Relaxed structures from a DFT study of Hf on Co's site at the basal ⟨a⟩ edge dislocation in Co (P63/mmc)

They can include metastable forms and reference structures, such as a clean host or a free molecule. Learned potentials proposed many of the starting structures, and made any amorphous part.

The defect in the dipole's cell (Co743Hf, net moment 1230.3 μB), relaxed in RPBE with the first 506 atoms held:
744
Lattice="39.1538 0 0 0.0682 24.4975 2.1788 0 0 8.7151" pbc="T T T"
Co 9.427 5.296 0.511
Co 12.111 5.293 0.528
Co 4.012 5.225 0.642
Co 6.728 5.303 0.561
Co 14.832 5.261 0.603
Co 38.115 0.956 0.746
Co 1.569 1.085 0.725
Co 17.309 1.12 0.718
Co 4.181 1.202 0.7
Co 14.694 1.227 0.691
Co 6.795 1.272 0.68
Co 9.428 1.291 0.673
Co 12.07 1.279 0.676
Co 25.227 4.828 0.71
Co 27.77 4.785 0.712
Co 30.311 4.782 0.713
Co 32.853 4.818 0.712
Co 22.678 4.904 0.705
Co 35.397 4.888 0.71
Co 20.113 5.01 0.694
Co 37.952 4.985 0.704
Co 1.378 5.101 0.686
Co 17.511 5.135 0.667
Co 35.516 0.841 0.763
Co 5.88 9.446 0.857
Co 10.704 9.447 0.927
Co 8.297 9.457 0.914
Co 13.114 9.45 0.887
Co 8.098 3.301 1.234
Co 10.758 3.294 1.22
Co 2.815 3.167 1.345
Co 16.056 3.208 1.316
Co 5.452 3.277 1.287
Co 13.414 3.287 1.257
Co 34.178 2.823 1.438
Co 36.756 2.914 1.421
Co 0.197 3.033 1.391
Co 18.688 3.068 1.37
Co 26.546 6.84 1.409
Co 29.05 6.818 1.407
Co 31.555 6.834 1.409
Co 24.046 6.899 1.417
Co 34.058 6.886 1.416
Co 21.556 6.989 1.432
Co 36.555 6.968 1.428
Co 39.034 7.077 1.449
Co 33.972 10.98 1.388
Co 36.426 11.074 1.426
Co 36.335 15.195 1.408
Co 19.091 7.109 1.463
Co 2.326 7.209 1.496
Co 16.668 7.256 1.538
Co 19.27 11.233 1.478
Co 38.873 11.199 1.466
Co 2.159 11.333 1.507
Co 16.831 11.371 1.524
Co 38.774 15.333 1.453
Co 2.073 15.455 1.482
Co 4.541 15.55 1.504
Co 16.923 15.485 1.489
Co 7.018 15.61 1.521
Co 9.498 15.634 1.53
Co 11.977 15.621 1.527
Co 14.454 15.571 1.511
Co 4.726 7.351 1.606
Co 4.603 11.448 1.552
Co 7.053 11.51 1.598
Co 9.497 11.519 1.625
Co 11.937 11.513 1.614
Co 14.385 11.471 1.573
Co 7.105 7.394 1.748
Co 14.284 7.38 1.679
Co 9.499 7.357 1.81
Co 11.901 7.366 1.789
Co 8.084 5.301 2.708
Co 10.768 5.293 2.689
Co 13.466 5.29 2.739
Co 2.685 5.163 2.847
Co 16.184 5.202 2.819
Co 5.364 5.279 2.782
Co 24.104 8.946 2.848
Co 26.58 8.887 2.831
Co 29.059 8.865 2.824
Co 31.539 8.88 2.83
Co 34.017 8.931 2.846
Co 36.408 13.135 2.837
Co 36.248 17.255 2.838
Co 36.815 0.895 2.934
Co 0.264 1.021 2.915
Co 2.875 1.147 2.892
Co 5.487 1.244 2.867
Co 16.001 1.18 2.883
Co 8.109 1.286 2.854
Co 10.75 1.288 2.852
Co 13.384 1.26 2.861
Co 26.499 4.802 2.89
Co 29.041 4.779 2.891
Co 31.582 4.795 2.891
Co 34.124 4.849 2.89
Co 23.953 4.862 2.887
Co 36.673 4.933 2.886
Co 0.084 5.042 2.875
Co 21.398 4.954 2.88
Co 18.818 5.07 2.862
Co 21.639 9.041 2.872
Co 36.488 9.019 2.867
Co 38.945 9.135 2.894
Co 19.189 9.169 2.905
Co 2.234 9.27 2.934
Co 38.848 13.268 2.879
Co 2.138 13.397 2.919
Co 16.854 13.429 2.932
Co 38.682 17.392 2.898
Co 2 17.507 2.923
Co 4.494 17.596 2.936
Co 14.507 17.618 2.94
Co 6.996 17.656 2.944
Co 9.501 17.681 2.947
Co 12.005 17.668 2.946
Co 1.774 21.559 2.94
Co 4.356 21.657 2.92
Co 6.929 21.723 2.91
Co 12.077 21.736 2.91
Co 14.652 21.68 2.919
Co 9.502 21.751 2.907
Co 16.754 9.315 2.956
Co 4.665 9.403 2.997
Co 14.325 9.43 3.032
Co 4.591 13.5 2.958
Co 14.402 13.522 2.971
Co 7.047 13.562 2.987
Co 9.499 13.581 2.998
Co 11.949 13.57 2.994
Co 38.328 21.434 2.974
Co 9.501 9.449 3.107
Co 7.091 9.462 3.068
Co 11.908 9.45 3.091
Co 6.774 3.299 3.437
Co 9.428 3.297 3.399
Co 12.088 3.293 3.412
Co 1.503 3.099 3.549
Co 17.375 3.14 3.523
Co 4.133 3.23 3.496
Co 14.736 3.26 3.465
Co 32.892 2.789 3.622
Co 35.466 2.864 3.609
Co 19.995 3.001 3.57
Co 38.051 2.971 3.586
Co 27.798 6.824 3.586
Co 30.302 6.821 3.586
Co 22.799 6.94 3.602
Co 25.295 6.865 3.591
Co 32.807 6.855 3.591
Co 35.308 6.923 3.6
Co 20.319 7.046 3.622
Co 37.798 7.02 3.615
Co 1.109 7.141 3.646
Co 32.744 10.949 3.552
Co 35.2 11.022 3.585
Co 37.65 11.134 3.625
Co 37.553 15.265 3.612
Co 0.845 15.397 3.647
Co 3.142 19.59 3.646
Co 15.861 19.616 3.647
Co 5.689 19.667 3.643
Co 8.231 19.712 3.642
Co 10.772 19.718 3.642
Co 13.314 19.685 3.644
Co 36.955 23.383 3.635
Co 0.411 23.512 3.613
Co 3.012 23.633 3.595
Co 5.606 23.722 3.579
Co 13.402 23.739 3.573
Co 15.998 23.662 3.589
Co 8.2 23.768 3.565
Co 10.802 23.773 3.561
Co 17.873 7.18 3.671
Co 3.531 7.281 3.721
Co 0.939 11.266 3.665
Co 18.051 11.304 3.68
Co 3.38 11.396 3.708
Co 15.61 11.429 3.727
Co 3.305 15.506 3.672
Co 15.69 15.533 3.68
Co 5.779 15.585 3.692
Co 8.258 15.627 3.706
Co 10.738 15.632 3.709
Co 13.216 15.601 3.699
Co 37.147 19.369 3.677
Co 0.583 19.487 3.654
Co 15.473 7.331 3.782
Co 5.828 11.487 3.755
Co 8.277 11.519 3.794
Co 10.717 11.517 3.803
Co 13.16 11.499 3.775
Co 5.916 7.396 3.861
Co 13.095 7.382 3.925
Co 8.299 7.373 3.97
Co 10.701 7.354 3.988
Co 6.728 5.302 4.919
Co 9.427 5.296 4.868
Co 12.111 5.294 4.886
Co 14.694 1.227 5.049
Co 6.795 1.272 5.037
Co 9.428 1.291 5.031
Co 12.07 1.279 5.034
Co 1.378 5.101 5.043
Co 17.511 5.135 5.024
Co 4.011 5.226 4.999
Co 14.831 5.261 4.96
Co 25.342 8.911 5.017
Co 27.82 8.871 5.004
Co 30.299 8.868 5.004
Co 32.779 8.901 5.016
Co 22.87 8.989 5.038
Co 35.254 8.971 5.035
Co 35.186 13.076 4.993
Co 37.628 13.2 5.037
Co 35.516 0.841 5.121
Co 38.115 0.956 5.104
Co 1.569 1.085 5.083
Co 17.309 1.12 5.075
Co 4.181 1.202 5.058
Co 25.227 4.828 5.067
Co 27.77 4.785 5.07
Co 30.311 4.782 5.07
Co 32.853 4.818 5.07
Co 22.678 4.904 5.063
Co 35.397 4.888 5.068
Co 20.113 5.01 5.052
Co 37.952 4.985 5.061
Co 20.412 9.102 5.065
Co 37.719 9.074 5.058
Co 1.014 9.201 5.09
Co 17.97 9.241 5.106
Co 3.45 9.34 5.14
Co 0.915 13.334 5.078
Co 18.077 13.368 5.088
Co 3.363 13.453 5.117
Co 15.628 13.481 5.131
Co 37.459 17.326 5.054
Co 0.76 17.452 5.092
Co 3.245 17.555 5.109
Co 5.744 17.63 5.119
Co 13.257 17.647 5.123
Co 15.755 17.58 5.113
Co 8.248 17.673 5.125
Co 10.753 17.679 5.126
Co 0.477 21.499 5.134
Co 3.067 21.612 5.108
Co 15.941 21.639 5.106
Co 5.642 21.695 5.093
Co 8.215 21.742 5.087
Co 10.789 21.749 5.087
Co 13.364 21.713 5.092
Co 5.88 9.446 5.214
Co 15.539 9.382 5.171
Co 13.114 9.45 5.245
Co 5.819 13.536 5.153
Co 8.274 13.576 5.174
Co 10.724 13.579 5.176
Co 13.175 13.552 5.164
Co 37.018 21.367 5.176
Co 10.704 9.447 5.285
Co 8.297 9.457 5.272
Co 5.452 3.278 5.645
Co 8.099 3.301 5.591
Co 10.759 3.294 5.577
Co 13.414 3.287 5.615
Co 0.197 3.033 5.748
Co 18.688 3.068 5.727
Co 2.815 3.167 5.703
Co 16.056 3.208 5.674
Co 33.972 10.98 5.746
Co 6.902 23.75 5.75
Co 9.5 23.775 5.739
Co 12.103 23.761 5.744
Co 34.178 2.823 5.795
Co 36.756 2.914 5.778
Co 26.546 6.84 5.767
Co 29.05 6.818 5.765
Co 31.555 6.834 5.767
Co 24.046 6.899 5.774
Co 34.058 6.886 5.774
Co 21.556 6.989 5.789
Co 36.555 6.968 5.786
Co 19.091 7.109 5.82
Co 39.034 7.077 5.806
Co 36.426 11.074 5.784
Co 19.27 11.233 5.835
Co 38.873 11.199 5.823
Co 36.335 15.195 5.766
Co 38.774 15.333 5.81
Co 2.073 15.455 5.839
Co 16.923 15.485 5.847
Co 38.447 19.429 5.842
Co 1.865 19.542 5.828
Co 4.416 19.633 5.823
Co 6.96 19.694 5.821
Co 9.501 19.72 5.82
Co 12.043 19.706 5.822
Co 14.587 19.655 5.824
Co 35.649 23.324 5.827
Co 38.261 23.447 5.803
Co 1.712 23.575 5.783
Co 17.298 23.608 5.777
Co 4.309 23.683 5.766
Co 14.7 23.706 5.76
Co 2.326 7.209 5.854
Co 16.668 7.256 5.895
Co 2.159 11.333 5.865
Co 4.603 11.448 5.91
Co 16.831 11.371 5.882
Co 14.385 11.471 5.93
Co 4.541 15.55 5.861
Co 7.018 15.61 5.879
Co 9.498 15.634 5.888
Co 11.977 15.621 5.884
Co 14.454 15.571 5.869
Co 4.726 7.352 5.964
Co 14.284 7.38 6.036
Co 7.053 11.51 5.956
Co 9.497 11.519 5.982
Co 11.937 11.513 5.972
Co 7.105 7.393 6.106
Co 11.901 7.366 6.147
Co 9.498 7.357 6.167
Co 10.768 5.293 7.047
Co 5.364 5.28 7.14
Co 8.084 5.301 7.065
Co 13.467 5.29 7.097
Co 2.875 1.147 7.249
Co 5.487 1.244 7.225
Co 16.001 1.18 7.24
Co 8.109 1.286 7.211
Co 10.75 1.288 7.21
Co 13.385 1.26 7.218
Co 26.499 4.802 7.247
Co 29.041 4.779 7.249
Co 31.582 4.795 7.249
Co 34.124 4.849 7.248
Co 23.953 4.862 7.244
Co 36.673 4.933 7.244
Co 0.084 5.042 7.233
Co 21.398 4.954 7.237
Co 18.818 5.07 7.22
Co 2.685 5.163 7.205
Co 16.184 5.202 7.176
Co 24.104 8.946 7.205
Co 26.58 8.887 7.188
Co 29.059 8.865 7.181
Co 31.539 8.88 7.188
Co 34.017 8.931 7.204
Co 21.639 9.041 7.229
Co 36.488 9.019 7.225
Co 36.408 13.135 7.194
Co 38.848 13.268 7.237
Co 36.248 17.255 7.195
Co 36.815 0.895 7.292
Co 0.264 1.021 7.273
Co 38.945 9.135 7.252
Co 19.189 9.169 7.262
Co 2.234 9.27 7.291
Co 16.754 9.314 7.314
Co 2.138 13.397 7.276
Co 16.854 13.429 7.289
Co 4.591 13.5 7.315
Co 14.402 13.522 7.328
Co 7.047 13.562 7.345
Co 38.682 17.392 7.256
Co 2 17.507 7.28
Co 4.494 17.596 7.293
Co 14.507 17.618 7.297
Co 6.996 17.656 7.302
Co 9.501 17.681 7.305
Co 12.005 17.668 7.304
Co 38.328 21.434 7.332
Co 1.774 21.558 7.298
Co 4.356 21.658 7.278
Co 6.929 21.723 7.268
Co 12.077 21.736 7.267
Co 14.652 21.68 7.276
Co 9.502 21.751 7.265
Co 4.665 9.403 7.354
Co 14.325 9.43 7.389
Co 7.091 9.461 7.426
Co 11.908 9.45 7.449
Co 9.499 13.581 7.356
Co 11.949 13.57 7.351
Co 9.501 9.449 7.464
Co 6.773 3.299 7.794
Co 9.428 3.296 7.756
Co 12.088 3.293 7.769
Co 14.736 3.26 7.823
Co 19.995 3.001 7.927
Co 38.051 2.971 7.944
Co 1.503 3.099 7.906
Co 17.375 3.14 7.881
Co 4.133 3.23 7.853
Co 27.798 6.824 7.944
Co 30.302 6.821 7.944
Co 25.295 6.865 7.948
Co 32.807 6.855 7.948
Co 32.744 10.949 7.909
Co 35.2 11.022 7.943
Co 5.605 23.722 7.937
Co 13.402 23.739 7.93
Co 15.998 23.662 7.947
Co 8.2 23.768 7.922
Co 10.802 23.773 7.919
Co 32.892 2.789 7.979
Co 35.466 2.864 7.967
Co 22.799 6.94 7.959
Co 35.308 6.923 7.958
Co 20.319 7.046 7.98
Co 37.798 7.02 7.973
Co 1.109 7.141 8.003
Co 17.873 7.18 8.028
Co 37.65 11.134 7.982
Co 0.939 11.266 8.022
Co 18.051 11.304 8.037
Co 37.553 15.265 7.969
Co 0.845 15.397 8.005
Co 3.305 15.506 8.03
Co 15.69 15.532 8.037
Co 5.779 15.585 8.049
Co 37.147 19.368 8.035
Co 0.583 19.487 8.012
Co 3.142 19.59 8.003
Co 15.861 19.616 8.005
Co 5.689 19.667 8
Co 8.231 19.712 7.999
Co 10.772 19.718 8
Co 13.314 19.685 8.001
Co 36.955 23.383 7.993
Co 0.411 23.512 7.971
Co 3.012 23.633 7.953
Co 3.531 7.281 8.078
Co 15.473 7.33 8.139
Co 3.38 11.396 8.066
Co 15.61 11.429 8.085
Co 5.828 11.487 8.112
Co 13.16 11.5 8.132
Co 8.258 15.627 8.063
Co 10.738 15.632 8.067
Co 13.216 15.601 8.056
Co 5.916 7.397 8.218
Co 8.276 11.519 8.152
Co 10.717 11.517 8.16
Co 8.298 7.372 8.327
Co 10.701 7.354 8.346
Co 13.095 7.382 8.282
Co 35.186 13.076 9.35
Co 25.342 8.911 9.374
Co 27.82 8.871 9.362
Co 30.299 8.868 9.361
Co 32.779 8.901 9.373
Co 22.87 8.989 9.395
Co 35.254 8.971 9.392
Co 20.412 9.102 9.423
Co 37.719 9.074 9.416
Co 1.014 9.201 9.448
Co 37.628 13.2 9.395
Co 0.915 13.334 9.435
Co 18.077 13.368 9.446
Co 37.459 17.326 9.411
Co 0.76 17.452 9.449
Co 5.642 21.695 9.45
Co 8.215 21.742 9.444
Co 10.789 21.749 9.444
Co 13.364 21.713 9.449
Co 17.97 9.241 9.464
Co 3.45 9.34 9.498
Co 15.539 9.382 9.529
Co 3.363 13.453 9.475
Co 5.819 13.536 9.511
Co 15.628 13.481 9.489
Co 8.274 13.576 9.531
Co 10.724 13.579 9.534
Co 13.175 13.551 9.521
Co 3.245 17.555 9.466
Co 5.744 17.63 9.477
Co 13.257 17.647 9.48
Co 15.755 17.58 9.471
Co 8.248 17.673 9.482
Co 10.753 17.679 9.484
Co 37.018 21.367 9.533
Co 0.477 21.499 9.492
Co 3.066 21.612 9.465
Co 15.941 21.639 9.463
Co 1.712 23.575 10.14
Co 17.298 23.608 10.134
Co 4.309 23.683 10.124
Co 6.902 23.75 10.108
Co 14.7 23.706 10.117
Co 9.5 23.776 10.097
Co 12.103 23.761 10.102
Co 38.447 19.429 10.2
Co 1.865 19.542 10.185
Co 4.416 19.632 10.18
Co 6.96 19.694 10.178
Co 9.501 19.72 10.178
Co 12.043 19.706 10.179
Co 14.587 19.655 10.181
Co 35.649 23.324 10.184
Co 38.261 23.447 10.16
Co 19.918 0.995 0.738
Co 27.726 0.723 0.789
Co 30.338 0.739 0.788
Co 25.124 0.769 0.773
Co 32.929 0.769 0.777
Co 22.521 0.877 0.755
Co 33.907 15.073 1.347
Co 29.031 2.748 1.445
Co 23.882 2.838 1.43
Co 26.457 2.77 1.442
Co 31.607 2.77 1.446
Co 21.293 2.944 1.408
Co 26.615 10.927 1.364
Co 29.068 10.91 1.359
Co 31.518 10.927 1.365
Co 24.159 10.989 1.395
Co 21.709 11.099 1.437
Co 24.25 15.096 1.354
Co 21.817 15.225 1.422
Co 19.378 15.365 1.46
Co 26.704 16.961 2.561
Co 31.472 17.099 2.6
Co 29.068 17.173 2.569
Co 29.076 12.965 2.732
Co 33.851 17.124 2.724
Co 24.333 17.158 2.743
Co 24.173 13.037 2.797
Co 26.631 12.964 2.756
Co 31.515 12.98 2.752
Co 33.964 13.029 2.793
Co 21.735 13.165 2.845
Co 23.827 0.825 2.949
Co 34.222 0.798 2.949
Co 21.226 0.925 2.928
Co 18.614 1.058 2.908
Co 19.298 13.302 2.888
Co 21.92 17.288 2.852
Co 19.476 17.423 2.901
Co 17 17.533 2.926
Co 17.226 21.59 2.933
Co 26.424 0.74 2.96
Co 29.03 0.735 2.975
Co 31.63 0.743 2.964
Co 22.412 21.348 2.998
Co 24.989 21.318 3.024
Co 35.71 21.304 3.018
Co 19.813 21.473 2.956
Co 30.455 21.213 3.11
Co 33.082 21.212 3.07
Co 27.855 21.284 3.091
Co 30.278 15.04 3.442
Co 27.842 10.914 3.539
Co 30.292 10.915 3.539
Co 25.457 15.009 3.487
Co 27.88 15.01 3.45
Co 32.693 15.038 3.491
Co 25.171 2.801 3.617
Co 27.742 2.755 3.625
Co 30.32 2.757 3.625
Co 22.589 2.889 3.599
Co 22.933 11.039 3.593
Co 25.386 10.953 3.557
Co 20.489 11.166 3.636
Co 35.12 15.129 3.558
Co 23.038 15.16 3.568
Co 20.602 15.299 3.621
Co 21.196 23.425 3.624
Co 18.594 23.55 3.605
Co 18.153 15.428 3.654
Co 34.515 19.247 3.726
Co 23.534 19.271 3.695
Co 20.97 19.402 3.664
Co 18.404 19.518 3.651
Co 26.447 23.2 3.67
Co 29.124 23.237 3.689
Co 31.744 23.231 3.677
Co 23.798 23.323 3.659
Co 34.35 23.279 3.66
Hf 26.374 19.215 3.765
Co 31.814 19.19 3.805
Co 29.223 19.208 3.853
Co 27.898 17.08 4.763
Co 30.289 17.123 4.75
Co 32.67 17.09 4.834
Co 27.852 12.96 4.921
Co 30.293 12.971 4.915
Co 25.472 16.98 4.873
Co 25.404 12.99 4.958
Co 32.739 12.996 4.95
Co 22.952 13.09 4.996
Co 20.516 13.234 5.046
Co 23.118 17.226 4.986
Co 35.047 17.185 4.968
Co 30.332 0.73 5.147
Co 25.13 0.772 5.136
Co 32.928 0.765 5.134
Co 22.525 0.865 5.112
Co 19.919 0.991 5.095
Co 20.698 17.357 5.06
Co 18.24 17.482 5.094
Co 18.521 21.533 5.121
Co 27.723 0.728 5.152
Co 23.801 21.235 5.21
Co 34.393 21.245 5.221
Co 21.127 21.404 5.155
Co 29.074 21.192 5.302
Co 31.754 21.197 5.273
Co 26.431 21.267 5.358
Co 29.082 15.03 5.617
Co 31.486 15.029 5.644
Co 26.615 10.929 5.724
Co 29.068 10.91 5.717
Co 31.518 10.927 5.722
Co 26.675 15.01 5.651
Co 24.233 15.056 5.718
Co 33.908 15.071 5.705
Co 29.032 2.748 5.803
Co 23.881 2.838 5.786
Co 26.457 2.775 5.801
Co 31.606 2.768 5.802
Co 21.295 2.941 5.764
Co 24.157 10.99 5.753
Co 21.709 11.098 5.794
Co 21.816 15.229 5.776
Co 19.377 15.365 5.818
Co 19.689 19.461 5.834
Co 17.131 19.57 5.827
Co 33.044 23.243 5.848
Co 22.514 23.345 5.811
Co 25.119 23.261 5.844
Co 19.899 23.484 5.792
Co 33.158 19.203 5.946
Co 22.28 19.338 5.86
Co 35.84 19.306 5.876
Co 27.789 23.226 5.857
Co 30.423 23.209 5.856
Co 24.951 19.167 6.023
Co 30.473 19.191 6.02
Co 27.844 19.186 6.097
Co 26.681 17.135 6.936
Co 29.092 17.12 6.914
Co 31.482 17.104 6.96
Co 26.628 12.971 7.117
Co 29.072 12.968 7.093
Co 31.514 12.979 7.11
Co 24.293 17.093 7.107
Co 33.857 17.121 7.083
Co 24.178 13.036 7.161
Co 33.964 13.029 7.15
Co 21.735 13.161 7.2
Co 19.298 13.301 7.245
Co 21.908 17.289 7.212
Co 26.426 0.747 7.32
Co 29.031 0.726 7.331
Co 31.633 0.744 7.319
Co 23.823 0.818 7.301
Co 34.224 0.799 7.306
Co 21.221 0.929 7.281
Co 18.613 1.059 7.264
Co 19.472 17.423 7.26
Co 16.999 17.533 7.283
Co 22.435 21.337 7.35
Co 19.815 21.473 7.312
Co 17.226 21.59 7.289
Co 33.081 21.211 7.425
Co 35.71 21.303 7.375
Co 25.086 21.2 7.465
Co 27.767 21.202 7.521
Co 30.438 21.205 7.463
Co 25.461 15.044 7.849
Co 27.875 15.031 7.794
Co 30.281 15.035 7.806
Co 32.695 15.039 7.85
Co 27.842 10.914 7.896
Co 30.292 10.917 7.897
Co 25.387 10.952 7.914
Co 23.024 15.14 7.934
Co 35.122 15.128 7.917
Co 25.169 2.8 7.974
Co 27.744 2.754 7.982
Co 30.32 2.756 7.981
Co 22.589 2.888 7.955
Co 22.932 11.041 7.953
Co 20.488 11.165 7.994
Co 20.597 15.297 7.979
Co 18.152 15.427 8.012
Co 20.971 19.403 8.02
Co 18.405 19.518 8.007
Co 26.447 23.21 8.024
Co 29.105 23.216 8.032
Co 31.738 23.224 8.032
Co 23.817 23.301 8
Co 34.349 23.279 8.017
Co 21.203 23.418 7.979
Co 18.595 23.549 7.962
Co 34.512 19.248 8.084
Co 23.57 19.258 8.053
Co 26.403 19.207 8.169
Co 29.159 19.196 8.191
Co 31.813 19.195 8.164
Co 27.881 17.117 9.08
Co 30.28 17.124 9.111
Co 25.508 17.114 9.188
Co 32.666 17.095 9.191
Co 25.397 12.994 9.312
Co 27.859 12.964 9.275
Co 30.293 12.975 9.276
Co 32.739 12.996 9.308
Co 23.119 17.209 9.346
Co 35.046 17.185 9.327
Co 22.955 13.096 9.362
Co 20.517 13.232 9.402
Co 20.7 17.361 9.42
Co 18.239 17.481 9.452
Co 21.112 21.412 9.507
Co 18.518 21.534 9.478
Co 31.768 21.207 9.625
Co 34.396 21.247 9.578
Co 23.718 21.287 9.553
Co 26.424 21.158 9.718
Co 29.135 21.21 9.651
Co 26.669 14.985 9.975
Co 29.076 15.05 9.98
Co 31.485 15.03 10
Co 19.896 23.487 10.15
Co 24.857 19.219 10.186
Co 22.261 19.341 10.212
Co 35.841 19.306 10.233
Co 19.685 19.462 10.191
Co 17.13 19.569 10.184
Co 27.774 23.214 10.193
Co 30.425 23.219 10.216
Co 33.046 23.247 10.206
Co 25.13 23.261 10.176
Co 22.506 23.361 10.173
Co 27.883 19.193 10.286
Co 33.161 19.207 10.303
Co 30.486 19.205 10.364
